Relaxed point defects in Ag2ZnSnS4 (I-4)

Each is one defect in a periodic cell, named by the atoms that it adds and removes. Nearby atoms may have rearranged, and its site needn't be the most stable one. Unless it was free, the lattice is the bulk crystal's, which may come from another functional.

One S vacancy (Ag12S23Sn6Zn6, charge +2), loosely relaxed in r2SCAN+rVV10:
47
Lattice="2.8968 -8.6904 -5.3918 2.8968 8.6904 -5.3918 8.6904 -2.8968 5.3918" pbc="T T T"
Ag 5.693 -3.204 -8
Zn 8.977 -0.471 -7.678
Ag 5.38 3.176 -7.657
S 7.165 -1.448 -6.801
S 4.327 1.177 -6.821
S 4.059 -4.516 -6.604
Sn 6.256 -5.1 -5.945
Ag 2.991 2.904 -5.512
Ag 8.713 -2.94 -5.369
Sn 5.828 -0.008 -5.367
S 7.243 1.429 -4.07
S 10.347 -1.532 -4.022
S 4.488 -1.429 -3.963
S 4.534 4.272 -4.005
S 12.924 -4.482 -3.923
S 7.114 -4.342 -3.886
Zn 5.95 2.823 -2.805
Ag 8.694 -5.913 -2.676
Zn 11.584 -3.003 -2.731
Zn 5.762 -2.854 -2.693
Ag 8.759 -0.084 -2.68
Ag 2.869 0.072 -2.723
S 10.064 -4.193 -1.455
S 4.394 1.661 -1.472
S 10.199 -9.918 -1.379
S 4.362 -4.183 -1.389
S 1.433 -1.516 -1.386
S 7.167 -1.545 -1.404
S 10.196 1.59 -1.434
S 7.229 4.188 -1.407
S 7.171 -7.429 -1.348
Ag 11.128 5.482 -0.327
Ag 5.774 0.069 -0.052
Ag 5.844 -5.701 -0.001
Sn 2.877 -2.865 0.001
Sn 8.661 -2.846 -0.029
Sn 8.692 2.831 -0.026
Sn 8.731 -8.655 0.062
Ag 11.505 -5.556 0.055
S 4.236 -1.38 1.346
S 10.041 -1.37 1.305
S 10.016 -7.115 1.378
S 7.38 -4.31 1.401
S 7.366 1.384 1.365
Zn 8.708 -0.034 2.595
Zn 8.684 -5.724 2.69
Ag 5.808 -2.84 2.762

One S vacancy (Ag12S23Sn6Zn6, charge -2), loosely relaxed in r2SCAN+rVV10:
47
Lattice="2.8968 -8.6904 -5.3918 2.8968 8.6904 -5.3918 8.6904 -2.8968 5.3918" pbc="T T T"
Ag 5.953 -3.074 -8.099
Zn 8.739 -0.179 -7.886
Ag 5.703 2.988 -7.68
S 4.347 -4.474 -6.879
S 4.409 1.103 -6.82
S 7.305 -1.454 -6.731
Ag 14.104 -2.892 -5.506
Ag 3.009 2.818 -5.521
Ag 2.969 -2.991 -5.431
Sn 5.874 -0.096 -5.319
Ag 8.894 2.755 -5.268
Sn 5.389 -6.114 -5.159
Ag 8.905 -2.921 -5.217
S 6.954 -4.226 -4.35
S 4.604 4.25 -4.108
S 4.463 -1.485 -3.968
S 10.493 -1.485 -3.984
S 7.174 1.421 -3.952
S 12.932 -4.449 -3.942
Ag 8.443 -5.812 -2.909
Zn 5.887 -2.985 -2.812
Zn 11.533 -3.047 -2.703
Ag 8.823 -0.134 -2.715
Ag 2.944 0.079 -2.667
Zn 5.82 2.844 -2.64
S 6.152 -6.729 -2.26
S 10.072 -4.363 -1.444
S 7.207 -1.625 -1.403
S 10.239 1.595 -1.413
S 4.332 1.693 -1.377
S 7.321 4.194 -1.438
S 10.213 -9.735 -1.305
S 4.484 -4.111 -1.29
S 1.417 -1.428 -1.239
Sn 8.499 -8.253 -0.064
Ag 5.717 0.041 -0.142
Sn 8.707 -2.939 -0.047
Sn 2.964 -2.812 0.014
Sn 8.714 2.837 -0.012
S 10.012 -1.419 1.306
S 7.321 1.41 1.334
S 7.423 -4.364 1.446
S 4.264 -1.392 1.471
S 10.143 -7.162 1.555
Zn 8.736 0.063 2.656
Zn 8.833 -5.725 2.752
Ag 5.987 -2.764 2.908

One Ag vacancy (Ag11S24Sn6Zn6, charge -1), loosely relaxed in r2SCAN+rVV10:
47
Lattice="2.8968 -8.6904 -5.3918 2.8968 8.6904 -5.3918 8.6904 -2.8968 5.3918" pbc="T T T"
Ag 5.752 -2.826 -8.171
S 4.347 -4.474 -6.815
S 7.28 -1.298 -6.798
S 4.3 1.303 -6.808
Sn 5.76 -5.83 -5.386
Ag 2.908 -2.931 -5.373
Ag 8.716 -2.891 -5.402
Sn 5.784 -0.001 -5.422
Ag 2.896 2.898 -5.382
S 4.419 -7.391 -4.16
S 12.965 -4.211 -4.138
S 7.098 -4.316 -4.029
S 4.483 -1.464 -3.994
S 10.29 -1.47 -4.001
S 7.091 1.471 -4.016
S 4.498 4.318 -4.006
Zn 5.76 -8.659 -2.776
Ag 2.957 -5.865 -2.783
Zn 11.619 -2.947 -2.76
Ag 8.693 -5.796 -2.691
Zn 5.793 -2.908 -2.714
Ag 8.682 -0.002 -2.69
Zn 5.796 2.9 -2.707
Ag 2.832 -0.052 -2.608
S 7.194 -7.401 -1.406
S 4.365 -4.216 -1.412
S 10.184 -4.199 -1.386
S 7.205 -1.606 -1.386
S 4.377 1.595 -1.403
S 10.157 1.593 -1.389
S 7.227 4.185 -1.402
S 10.279 -10.058 -1.251
S 1.318 -1.526 -1.257
Sn 8.719 -8.711 -0.036
Ag 5.806 -5.787 0.007
Sn 2.87 -2.879 -0.041
Sn 8.699 -2.901 0.011
Ag 5.768 -0.01 0.021
Sn 8.722 2.925 0.032
S 9.976 -7.216 1.411
S 7.397 -4.382 1.406
S 4.208 -1.464 1.411
S 9.99 -1.412 1.408
S 7.397 1.401 1.388
Zn 8.732 -5.763 2.755
Ag 5.863 -2.846 2.789
Zn 8.651 -0.025 2.757

One Zn vacancy (Ag12S24Sn6Zn5, charge -2), loosely relaxed in r2SCAN+rVV10:
47
Lattice="2.8968 -8.6904 -5.3918 2.8968 8.6904 -5.3918 8.6904 -2.8968 5.3918" pbc="T T T"
Ag 5.865 -3.016 -8.192
Zn 8.683 -0.046 -8.091
Ag 5.779 2.924 -8.015
S 4.298 -4.499 -6.769
S 7.277 -1.366 -6.787
S 4.318 1.283 -6.741
Ag 8.779 -3.029 -5.472
Sn 5.817 -5.86 -5.434
Ag 2.898 -2.893 -5.385
Sn 5.885 0.018 -5.355
Sn 11.575 -0.009 -5.405
Sn 5.726 5.774 -5.358
Ag 2.9 8.666 -5.372
Ag 8.582 2.809 -5.29
Ag 2.995 2.992 -5.287
S 4.468 -7.272 -3.963
S 7.06 -4.31 -4.015
S 12.908 -4.346 -3.964
S 4.485 -1.47 -4.02
S 10.285 -1.506 -4.011
S 6.957 1.525 -3.9
S 4.664 4.25 -3.921
Ag 8.66 0.074 -2.812
Ag 8.684 -5.801 -2.75
Zn 5.78 -2.877 -2.702
Zn 11.622 -2.897 -2.681
Zn 11.549 2.916 -2.685
Ag 3 0.085 -2.585
Ag 8.596 5.753 -2.582
S 4.436 1.777 -1.487
S 7.161 4.045 -1.501
S 10.169 -9.995 -1.405
S 7.194 -7.381 -1.39
S 4.384 -4.163 -1.365
S 10.148 -4.196 -1.399
S 1.432 -1.562 -1.444
S 7.212 -1.555 -1.402
S 10.186 1.577 -1.367
Ag 5.694 0.124 -0.093
Sn 8.661 2.96 -0.063
Sn 8.665 -2.878 -0.01
S 4.221 -1.396 1.348
S 9.969 -7.208 1.392
S 7.352 -4.367 1.371
S 10.015 -1.431 1.373
S 7.412 1.41 1.353
Zn 8.711 0.007 2.664

One Sn vacancy (Ag12S24Sn5Zn6, charge -4), relaxed in r2SCAN+rVV10:
47
Lattice="2.8968 -8.6904 -5.3918 2.8968 8.6904 -5.3918 8.6904 -2.8968 5.3918" pbc="T T T"
Ag 5.786 -0.005 -10.671
Zn 8.644 -0.159 -8.064
Ag 5.963 -2.77 -7.911
Ag 5.652 2.781 -7.907
S 4.302 -4.447 -6.799
S 7.176 -1.046 -6.699
S 4.393 1.118 -6.654
Ag 8.449 -2.782 -5.588
Ag 3.032 2.784 -5.533
Sn 5.79 -5.784 -5.42
Sn 11.522 0.006 -5.383
Sn 5.795 5.735 -5.41
Ag 2.985 -2.782 -5.167
Ag 8.646 2.733 -5.167
S 10.21 -1.508 -4.058
S 4.695 -1.403 -4.136
S 6.928 1.377 -4.118
S 4.522 -7.237 -3.983
S 7.085 -4.329 -3.997
S 4.475 4.327 -3.98
S 12.851 -4.325 -3.926
Zn 5.609 -2.873 -2.782
Ag 3.051 -0.154 -2.842
Ag 8.574 0.113 -2.834
Zn 5.945 2.842 -2.808
Ag 8.708 -5.758 -2.678
Zn 11.598 2.853 -2.675
Ag 8.664 5.768 -2.689
Zn 11.621 -2.695 -2.618
S 7.224 -7.389 -1.451
S 4.347 1.64 -1.46
S 10.16 -9.989 -1.368
S 4.397 -4.28 -1.353
S 10.193 -4.194 -1.385
S 7.239 -1.659 -1.446
S 1.41 -1.587 -1.378
S 10.176 1.559 -1.351
S 7.158 4.237 -1.325
Ag 5.835 0.036 -0.154
Sn 8.71 -2.895 -0.01
Sn 8.713 2.941 -0.008
S 4.254 -1.412 1.286
S 10.007 -7.218 1.361
S 7.403 -4.408 1.39
S 10.007 -1.433 1.426
S 7.397 1.409 1.357
Zn 8.709 0.004 2.701

One interstitial S atom (Ag12S25Sn6Zn6, charge -2), loosely relaxed in r2SCAN+rVV10:
49
Lattice="2.8968 -8.6904 -5.3918 2.8968 8.6904 -5.3918 8.6904 -2.8968 5.3918" pbc="T T T"
Zn 8.707 0.008 -8.043
Ag 5.861 -2.889 -7.912
S 4.313 1.378 -6.756
S 7.344 -1.23 -6.641
S 4.368 -4.315 -6.463
Sn 6.018 -5.785 -5.396
Ag 2.906 -8.503 -5.347
Ag 8.733 -3.009 -5.254
Sn 5.795 0.1 -5.335
Sn 5.729 5.686 -5.263
S 4.445 -1.604 -4.308
S 4.62 -7.24 -3.999
S 10.37 -1.428 -4.022
S 13.053 -4.251 -3.928
S 7.084 1.573 -3.93
S 7.051 -4.214 -3.809
S 4.51 4.244 -3.803
Ag 8.845 -5.906 -2.84
Ag 2.945 -5.83 -2.736
Zn 11.629 -2.897 -2.67
Zn 5.645 -2.841 -2.722
Ag 8.673 -0.054 -2.711
Ag 2.988 -0.832 -2.563
Zn 5.876 2.892 -2.394
S 3.433 1.624 -2.218
S 9.977 -4.008 -1.573
S 10.314 -9.855 -1.452
S 6.941 -1.43 -1.544
S 7.278 -7.355 -1.432
S 10.157 1.594 -1.414
S 7.494 4.41 -1.375
S 4.308 -4.204 -1.346
S 1.234 -1.734 -1.19
Ag 5.091 -0.247 -0.432
Ag 11.166 -5.626 -0.187
S 5.44 2.147 -0.231
Sn 8.757 -8.663 -0.053
Ag 5.819 -5.808 0.007
Sn 8.666 -2.469 -0.001
Ag 11.543 0.105 0.021
Sn 8.803 2.965 0.077
S 7.47 -4.379 1.23
S 10.025 -7.203 1.405
S 4.159 -1.509 1.484
S 7.776 1.308 1.458
S 10.479 -1.416 1.775
Zn 8.613 -5.788 2.616
Ag 6.09 -2.822 2.598
Zn 9.124 0.13 2.827

One interstitial Ag atom (Ag13S24Sn6Zn6, charge +1), relaxed in r2SCAN+rVV10:
49
Lattice="2.8968 -8.6904 -5.3918 2.8968 8.6904 -5.3918 8.6904 -2.8968 5.3918" pbc="T T T"
Ag 5.806 -0.006 -10.77
Ag 5.806 -2.9 -8.051
Zn 8.682 -0.016 -8.102
Ag 5.771 2.925 -8.036
S 4.241 -4.436 -6.805
S 7.3 -1.326 -6.776
S 4.322 1.287 -6.787
Sn 5.618 -5.787 -5.391
Ag 8.71 -2.917 -5.388
Sn 5.807 -0.015 -5.414
Sn 11.592 -0.008 -5.393
Ag 2.953 2.877 -5.37
Ag 8.688 2.884 -5.376
Ag 8.685 -5.784 -5.248
S 4.429 -7.288 -3.956
S 6.97 -4.308 -3.974
S 12.945 -4.302 -3.974
S 4.502 -1.492 -4.023
S 10.291 -1.505 -4.019
S 7.113 1.448 -4.006
S 4.49 4.33 -3.987
Ag 2.819 -0.118 -2.802
Zn 5.8 2.879 -2.787
Zn 11.597 -2.891 -2.713
Ag 8.722 -0.011 -2.716
Zn 5.74 -2.825 -2.61
Ag 8.648 -5.752 -2.453
S 4.225 1.604 -1.475
S 7.359 4.185 -1.489
S 10.175 -10.017 -1.372
S 7.184 -7.419 -1.38
S 4.376 -4.201 -1.363
S 10.187 -4.158 -1.375
S 1.389 -1.597 -1.386
S 7.218 -1.549 -1.39
S 10.251 1.531 -1.431
Ag 11.549 -5.768 0.034
Sn 2.881 -2.892 -0.012
Sn 8.682 -2.875 -0.002
Ag 5.794 0.027 -0.001
Sn 8.876 2.885 -0.03
S 4.186 -1.385 1.35
S 9.999 -7.22 1.385
S 7.392 -4.384 1.366
S 10.008 -1.405 1.374
S 7.506 1.441 1.409
Ag 5.855 -2.783 2.561
Zn 8.706 -5.791 2.664
Zn 8.715 -0.074 2.739

One interstitial Zn atom (Ag12S24Sn6Zn7, charge +2), relaxed in r2SCAN+rVV10:
49
Lattice="2.8968 -8.6904 -5.3918 2.8968 8.6904 -5.3918 8.6904 -2.8968 5.3918" pbc="T T T"
Ag 5.797 -2.913 -8.073
Ag 5.755 2.916 -8.035
S 4.179 -4.415 -6.848
S 7.273 -1.314 -6.82
S 4.321 1.288 -6.774
Sn 5.521 -5.783 -5.426
Ag 8.692 -2.78 -5.378
Sn 5.811 -0.017 -5.421
Sn 11.581 0.009 -5.38
Ag 2.94 2.843 -5.359
Ag 8.708 2.89 -5.372
Ag 2.872 -2.816 -5.332
Zn 8.685 -5.795 -5.232
S 7.057 -4.39 -4.094
S 4.406 -7.3 -3.969
S 12.945 -4.279 -3.967
S 4.548 -1.502 -3.99
S 10.299 -1.484 -3.99
S 7.133 1.439 -4.015
S 4.479 4.344 -4.03
Zn 5.8 2.891 -2.896
Ag 2.902 -0.034 -2.794
Zn 5.791 -8.692 -2.714
Zn 11.589 -2.88 -2.685
Ag 8.737 0.017 -2.703
Zn 5.802 -2.851 -2.602
Ag 8.667 -5.768 -2.501
S 10.11 -10.039 -1.377
S 7.188 -7.404 -1.388
S 4.409 -4.224 -1.394
S 10.169 -4.164 -1.37
S 1.44 -1.558 -1.416
S 7.277 -1.577 -1.406
S 10.287 1.542 -1.44
S 4.367 1.697 -1.323
S 7.203 4.099 -1.325
Sn 2.904 -2.896 -0.055
Sn 8.687 -2.894 0.046
Ag 5.793 -0.131 0.007
Sn 8.944 2.892 -0.033
S 7.401 1.5 1.305
S 10.023 -7.217 1.371
S 7.378 -4.393 1.412
S 4.177 -1.433 1.393
S 9.977 -1.372 1.42
Ag 5.783 -2.882 2.626
Zn 8.762 -5.777 2.657
Zn 8.612 -0.074 2.751
Ag 8.693 -2.911 5.364

One interstitial Sn atom (Ag12S24Sn7Zn6, charge +4), loosely relaxed in r2SCAN+rVV10:
49
Lattice="2.8968 -8.6904 -5.3918 2.8968 8.6904 -5.3918 8.6904 -2.8968 5.3918" pbc="T T T"
Zn 8.556 -0.005 -8.154
Ag 5.775 -2.975 -8.047
Ag 5.694 2.997 -8.008
S 4.113 -4.403 -6.86
S 7.178 -1.296 -6.853
S 4.304 1.316 -6.794
Sn 5.414 -5.773 -5.436
Sn 5.795 0.047 -5.426
Ag 2.955 2.862 -5.383
Sn 5.733 5.746 -5.446
Ag 2.897 -2.749 -5.33
Ag 8.549 -2.527 -5.253
Sn 8.719 -5.8 -4.973
S 6.982 -4.312 -4.112
S 12.997 -4.311 -3.968
S 4.581 -1.485 -3.99
S 10.347 -1.485 -3.999
S 7.139 1.505 -4.047
S 4.439 4.314 -3.994
S 4.324 -7.244 -3.949
Ag 2.813 -0.162 -2.915
Ag 8.782 0.109 -2.859
Zn 5.797 2.897 -2.885
Zn 11.657 -2.874 -2.742
Zn 5.701 -2.66 -2.397
Ag 8.507 -5.663 -2.078
S 7.148 -7.503 -1.454
S 7.428 -1.533 -1.49
S 10.361 1.514 -1.531
S 10.086 -10.122 -1.401
S 4.415 -4.213 -1.373
S 10.221 -4.146 -1.422
S 1.412 -1.565 -1.411
S 4.394 1.676 -1.203
S 7.2 4.125 -1.243
Ag 5.865 -5.829 -0.062
Sn 9.108 2.892 -0.109
Sn 8.711 -8.702 -0.025
Sn 8.744 -2.882 0.03
Ag 0.014 -0.01 -0.02
Ag 5.928 -0.592 0.184
S 7.536 1.358 1.153
S 10.049 -7.197 1.285
S 7.402 -4.403 1.35
S 4.056 -1.466 1.421
S 10.032 -1.36 1.409
Ag 5.834 -2.82 2.411
Zn 8.809 -5.772 2.59
Zn 8.682 -0.215 2.842

One interstitial Sn atom (Ag12S24Sn7Zn6, charge +2), loosely relaxed in r2SCAN+rVV10:
49
Lattice="2.8968 -8.6904 -5.3918 2.8968 8.6904 -5.3918 8.6904 -2.8968 5.3918" pbc="T T T"
Zn 8.585 -0.034 -8.215
Ag 5.84 -2.924 -8.089
Ag 5.716 2.956 -8.041
S 4.147 -4.376 -6.915
S 4.303 1.268 -6.853
S 7.24 -1.293 -6.816
Sn 5.48 -5.656 -5.421
Ag 8.614 -2.838 -5.369
Ag 2.961 -2.737 -5.391
Sn 5.783 0.028 -5.418
Sn 5.743 5.728 -5.388
Sn 8.803 -5.844 -4.428
S 12.971 -4.372 -4.056
S 6.739 -4.041 -4.14
S 10.319 -1.552 -4.06
S 7.134 1.494 -4.053
S 4.38 -7.247 -4.014
S 4.449 4.244 -4.001
S 4.411 -1.311 -3.946
Zn 11.652 -2.936 -2.811
Ag 8.718 -0.034 -2.821
Zn 5.82 2.865 -2.777
Ag 8.623 5.708 -2.682
Zn 5.597 -2.744 -2.594
Ag 2.938 0.086 -2.47
Ag 8.496 -5.711 -1.679
S 10.392 1.516 -1.692
S 10.152 -10.052 -1.487
S 7.237 -1.565 -1.474
S 4.366 -4.225 -1.362
S 10.179 -4.075 -1.382
S 1.44 -1.605 -1.397
S 7.074 -7.55 -1.343
S 7.227 4.07 -1.288
S 4.39 1.788 -1.19
Sn 9.065 2.796 -0.208
Ag 5.639 -0.203 -0.069
Ag 11.593 -0.024 -0.086
Sn 8.733 -8.765 -0.04
Ag 5.89 -5.714 0.017
Sn 8.711 -2.743 0.034
S 7.8 1 0.853
S 10.087 -7.217 1.222
S 7.449 -4.301 1.385
S 4.149 -1.496 1.426
S 10.148 -1.427 1.44
Zn 8.866 -5.752 2.514
Zn 8.721 -0.088 2.678
Ag 8.692 -2.895 5.323

S in place of one Ag atom (Ag11S25Sn6Zn6, charge +1), loosely relaxed in r2SCAN+rVV10:
48
Lattice="2.8968 -8.6904 -5.3918 2.8968 8.6904 -5.3918 8.6904 -2.8968 5.3918" pbc="T T T"
Ag 5.791 -2.811 -8.428
Ag 5.637 2.935 -7.932
Zn 8.919 -0.449 -7.752
S 4.336 -4.307 -6.942
S 7.16 -1.424 -6.793
S 4.279 1.205 -6.789
Sn 5.783 -5.657 -5.582
Ag 2.917 -2.915 -5.383
Ag 8.681 -2.943 -5.412
Sn 5.775 -0.032 -5.362
Sn 5.88 5.648 -5.373
Ag 8.78 2.869 -5.297
Sn 11.474 0.072 -5.161
S 4.171 -7.083 -4.303
S 12.825 -4.25 -4.135
S 7.071 -4.367 -4.012
S 4.478 -1.514 -3.971
S 7.12 1.429 -4.003
S 4.505 4.223 -4.015
S 10.218 -1.546 -3.934
Ag 8.677 -5.816 -2.718
Zn 11.549 -3.033 -2.679
Zn 5.78 -2.944 -2.702
Zn 5.822 2.852 -2.705
Ag 2.866 -0.058 -2.644
Ag 8.648 -0.031 -2.608
Zn 11.606 2.938 -2.541
S 7.215 4.215 -1.451
S 7.195 -7.45 -1.385
S 4.457 -4.343 -1.388
S 10.108 -4.269 -1.352
S 7.17 -1.651 -1.37
S 4.349 1.588 -1.419
S 10.149 1.57 -1.362
S 10.238 -9.706 -1.309
S 1.53 -1.67 -1.267
S 11.772 -10.864 -0.391
Ag 5.749 -0.022 -0.062
Sn 8.661 -2.925 0.028
Ag 11.588 -0.056 -0.028
Sn 8.647 2.901 -0.017
S 7.314 1.388 1.324
S 4.282 -1.495 1.401
S 10.012 -1.459 1.393
S 9.981 -7.127 1.452
S 7.4 -4.371 1.5
Zn 8.823 0.146 2.51
Ag 5.939 -2.798 2.851

S in place of one Zn atom (Ag12S25Sn6Zn5, charge +2), relaxed in r2SCAN+rVV10:
48
Lattice="2.8968 -8.6904 -5.3918 2.8968 8.6904 -5.3918 8.6904 -2.8968 5.3918" pbc="T T T"
Ag 5.825 2.862 -8.083
Ag 5.861 -2.736 -7.988
S 4.383 -4.483 -6.872
S 4.315 1.338 -6.76
S 7.389 -1.243 -6.662
Sn 5.765 -5.759 -5.4
Ag 8.8 -2.991 -5.391
Sn 5.67 -0.125 -5.441
Ag 8.515 2.832 -5.221
S 4.339 4.503 -4.087
S 4.509 -7.28 -4.044
S 7.155 -4.362 -4.035
S 12.953 -4.256 -3.952
S 4.467 -1.62 -4.016
S 10.275 -1.474 -3.994
S 6.944 1.37 -3.728
Ag 2.8 -0.082 -2.942
Zn 5.828 -8.622 -2.679
Zn 5.808 -3.004 -2.682
Zn 11.583 -2.877 -2.694
Ag 8.683 -5.836 -2.623
S 5.637 2.522 -2.61
Ag 8.813 -0.046 -2.527
S 1.385 -1.496 -1.451
S 4.408 1.283 -1.464
S 10.179 -9.912 -1.4
S 10.209 -4.226 -1.402
S 7.211 -1.631 -1.442
S 10.169 1.678 -1.428
S 7.385 4.367 -1.434
S 7.134 -7.307 -1.288
S 4.359 -4.228 -1.337
Sn 2.845 -2.827 -0.07
Ag 11.552 -11.541 -0.015
Sn 8.677 -8.656 0.007
Ag 11.553 -5.905 -0.045
Sn 8.71 -2.929 -0.043
Ag 11.587 0.089 -0.017
Sn 8.746 3.003 0.004
Ag 5.906 -0.121 0.117
S 7.37 -4.377 1.337
S 9.981 -1.365 1.306
S 7.392 1.492 1.34
S 10.009 -7.233 1.429
S 4.165 -1.373 1.37
Zn 8.708 -5.745 2.642
Ag 5.886 -2.767 2.592
Zn 8.679 0.041 2.631

S in place of one Sn atom (Ag12S25Sn5Zn6, charge +2), relaxed in r2SCAN+rVV10:
48
Lattice="2.8968 -8.6904 -5.3918 2.8968 8.6904 -5.3918 8.6904 -2.8968 5.3918" pbc="T T T"
Ag 5.737 2.927 -7.985
Ag 5.836 -2.758 -7.936
S 4.31 -4.463 -6.802
S 4.53 1.172 -6.664
S 7.217 -1.085 -6.618
S 5.859 0.05 -5.515
Sn 5.8 -5.777 -5.416
Ag 2.896 2.941 -5.359
Sn 5.788 5.793 -5.366
Ag 8.856 -3.035 -5.294
Ag 3.035 -2.945 -5.206
S 6.954 1.39 -4.313
S 4.452 -7.216 -4.001
S 7.075 -4.27 -4.01
S 12.936 -4.345 -4.049
S 4.423 4.371 -3.955
S 10.322 -1.473 -3.937
S 4.36 -1.458 -3.841
Ag 8.533 0.089 -2.844
Zn 5.794 -8.567 -2.719
Ag 8.703 -5.743 -2.717
Zn 11.587 -3.02 -2.722
Zn 5.743 -2.865 -2.695
Ag 2.771 -0.064 -2.687
Zn 5.679 2.87 -2.717
S 10.137 1.515 -1.481
S 7.228 4.127 -1.505
S 10.209 -10.027 -1.416
S 7.278 -7.383 -1.401
S 1.376 -1.633 -1.395
S 7.222 -1.563 -1.431
S 4.36 1.532 -1.386
S 10.236 -4.26 -1.329
S 4.385 -4.222 -1.323
Sn 8.735 -8.744 -0.026
Ag 5.849 -5.836 -0.019
Sn 8.703 -2.893 -0.048
Ag 5.794 -0.076 0.043
Ag 0.034 -0.009 -0.007
Sn 8.699 2.854 -0.045
S 10.025 -7.245 1.392
S 7.387 -4.368 1.357
S 4.143 -1.401 1.447
S 10.005 -1.408 1.36
S 7.368 1.423 1.372
Zn 8.665 -5.82 2.643
Ag 5.797 -2.88 2.677
Zn 8.692 0.014 2.665

Ag in place of one Zn atom (Ag13S24Sn6Zn5, charge -1), relaxed in r2SCAN+rVV10:
48
Lattice="2.8968 -8.6904 -5.3918 2.8968 8.6904 -5.3918 8.6904 -2.8968 5.3918" pbc="T T T"
Ag 5.807 -0.007 -10.75
Ag 5.808 -2.961 -8.072
Zn 8.679 -0.044 -8.094
Ag 5.742 2.952 -8.021
S 4.311 -4.51 -6.75
S 7.298 -1.382 -6.799
S 4.328 1.275 -6.767
Sn 5.756 -5.861 -5.352
Ag 2.908 -2.888 -5.38
Sn 5.862 -0.025 -5.42
Sn 5.717 5.817 -5.422
Ag 8.675 -2.899 -5.297
S 7.217 1.403 -4.108
S 4.397 4.345 -4.127
S 7.054 -4.337 -3.982
S 4.501 -1.46 -4.022
S 10.338 -1.482 -3.985
S 4.427 -7.275 -3.905
S 12.948 -4.329 -3.948
Ag 8.702 -5.785 -2.715
Zn 5.773 -2.881 -2.709
Zn 11.631 -2.911 -2.695
Ag 8.691 -0.053 -2.706
Ag 2.885 0.019 -2.735
Ag 5.812 2.882 -2.673
S 1.382 -1.544 -1.452
S 10.213 -9.98 -1.38
S 7.233 -7.416 -1.435
S 4.359 -4.153 -1.389
S 10.175 -4.194 -1.399
S 7.195 -1.587 -1.393
S 10.127 1.617 -1.434
S 4.29 1.483 -1.279
S 7.289 4.327 -1.29
Ag 5.808 -5.783 -0.068
Ag 11.55 0 -0.076
Sn 8.703 -8.691 -0.014
Sn 8.684 -2.891 -0.022
Sn 8.715 2.955 0.003
Ag 5.809 -0.017 0.071
S 9.98 -7.187 1.38
S 7.368 -4.371 1.351
S 4.177 -1.455 1.388
S 9.988 -1.402 1.353
S 7.422 1.433 1.382
Zn 8.66 -5.776 2.681
Ag 5.836 -2.869 2.715
Zn 8.71 0.017 2.685

Ag in place of one Sn atom (Ag13S24Sn5Zn6, charge -3), relaxed in r2SCAN+rVV10:
48
Lattice="2.8968 -8.6904 -5.3918 2.8968 8.6904 -5.3918 8.6904 -2.8968 5.3918" pbc="T T T"
Ag 5.769 0.024 -10.702
Ag 5.809 -2.901 -8.088
Zn 8.699 -0.128 -8.134
Ag 5.746 2.869 -8.093
S 7.27 -1.303 -6.936
S 4.291 1.329 -6.857
S 4.291 -4.478 -6.8
Ag 8.496 -2.802 -5.463
Sn 5.802 -5.773 -5.418
Ag 5.825 0.01 -5.365
Sn 11.507 0.008 -5.393
Ag 2.958 2.772 -5.413
Sn 5.806 5.732 -5.405
Ag 2.966 -2.862 -5.298
Ag 8.702 2.811 -5.267
S 10.196 -1.502 -4.065
S 4.54 -7.259 -4.018
S 7.074 -4.313 -3.983
S 12.845 -4.306 -3.968
S 4.517 4.27 -4.004
S 4.456 -1.505 -3.926
S 7.183 1.479 -3.896
Ag 8.698 -5.757 -2.672
Zn 5.658 -2.906 -2.71
Zn 11.584 -2.766 -2.683
Ag 2.929 -0.035 -2.675
Zn 5.942 2.894 -2.74
Zn 11.595 2.861 -2.66
Ag 8.67 5.775 -2.696
Ag 8.697 0.003 -2.643
S 7.201 -7.395 -1.464
S 10.143 -9.98 -1.374
S 10.198 -4.196 -1.39
S 7.233 -1.678 -1.406
S 4.38 1.658 -1.435
S 4.39 -4.306 -1.349
S 1.387 -1.61 -1.331
S 10.212 1.581 -1.302
S 7.178 4.277 -1.309
Ag 5.854 0.045 -0.135
Sn 8.722 -2.917 0.01
Sn 8.695 2.936 -0.018
S 9.957 -7.19 1.332
S 4.289 -1.424 1.259
S 7.415 -4.393 1.415
S 9.98 -1.422 1.437
S 7.382 1.428 1.366
Zn 8.666 0.011 2.698

Zn in place of one Ag atom (Ag11S24Sn6Zn7, charge +1), relaxed in r2SCAN+rVV10:
48
Lattice="2.8968 -8.6904 -5.3918 2.8968 8.6904 -5.3918 8.6904 -2.8968 5.3918" pbc="T T T"
Ag 5.786 -2.894 -8.075
Zn 8.697 0.011 -8.052
S 4.437 1.392 -6.879
S 4.282 -4.471 -6.787
S 7.29 -1.313 -6.774
Ag 2.931 -8.662 -5.357
Sn 5.775 -5.743 -5.399
Ag 8.706 -2.918 -5.37
Sn 11.607 -0.057 -5.419
Sn 5.843 0.019 -5.387
Ag 2.913 2.863 -5.42
Sn 5.732 5.781 -5.381
S 7.1 -4.318 -3.98
S 12.912 -4.308 -4.014
S 10.275 -1.466 -3.992
S 4.476 -1.443 -4.034
S 7.1 1.507 -3.974
S 4.458 4.285 -3.99
S 4.419 -7.167 -3.902
Zn 2.905 -5.792 -2.697
Ag 8.74 -5.767 -2.671
Zn 5.752 -2.909 -2.744
Zn 11.618 -2.871 -2.741
Ag 2.881 0.018 -2.696
Ag 8.647 -0.02 -2.654
Zn 5.764 2.895 -2.651
Zn 11.609 2.872 -2.686
S 4.257 -4.278 -1.472
S 10.189 -10.031 -1.422
S 7.254 -7.374 -1.38
S 10.232 -4.165 -1.388
S 1.405 -1.579 -1.396
S 7.152 -1.637 -1.392
S 10.175 1.575 -1.404
S 7.216 4.208 -1.401
S 4.338 1.582 -1.345
Ag 5.768 -5.785 -0.018
Ag 11.554 -5.803 0.034
Sn 8.691 -2.904 -0.025
Ag 5.81 -0.001 0.023
Sn 8.702 2.9 -0.017
S 7.42 -4.434 1.351
S 4.168 -1.419 1.37
S 9.996 -1.414 1.36
S 7.392 1.426 1.38
S 10.088 -7.335 1.462
Ag 5.804 -2.923 2.649
Zn 8.692 0 2.666
